Relaxed crystal structures

AgAu2AsS4 (I-42m), relaxed in r2SCAN:
{"group": "I-42m", "cell": {"a": 5.732, "c": 10.878}, "sites": [["Ag", "2a", 0, 0, 0], ["Au", "4d", 0, 0.5, 0.25], ["As", "2b", 0, 0, 0.5], ["S", "8i", 0.2251, 0.2251, 0.3813]]}

Ag2CuAsS4 (I-42m), relaxed in r2SCAN:
{"group": "I-42m", "cell": {"a": 5.301, "c": 11.928}, "sites": [["Cu", "2a", 0, 0, 0], ["Ag", "4d", 0, 0.5, 0.25], ["As", "2b", 0, 0, 0.5], ["S", "8i", 0.2434, 0.2434, 0.3928]]}

TlAg2AsS4 (I-42m), relaxed in r2SCAN:
{"group": "I-42m", "cell": {"a": 6.751, "c": 8.347}, "sites": [["Tl", "2a", 0, 0, 0], ["Ag", "4d", 0, 0.5, 0.25], ["As", "2b", 0, 0, 0.5], ["S", "8i", 0.1892, 0.1892, 0.3527]]}

Ag2HgMoS4 (I-42m), relaxed in r2SCAN:
{"group": "I-42m", "cell": {"a": 6.539, "c": 9.054}, "sites": [["Hg", "2a", 0, 0, 0], ["Ag", "4d", 0, 0.5, 0.25], ["Mo", "2b", 0, 0, 0.5], ["S", "8i", 0.1956, 0.1956, 0.3592]]}

AgCu2AsS4 (I-4), relaxed in r2SCAN:
{"group": "I-4", "cell": {"a": 5.353, "c": 10.908}, "sites": [["Cu", "2a", 0, 0, 0], ["As", "2b", 0, 0, 0.5], ["Ag", "2c", 0, 0.5, 0.25], ["Cu", "2d", 0, 0.5, 0.75], ["S", "8g", 0.2628, 0.226, 0.3833]]}
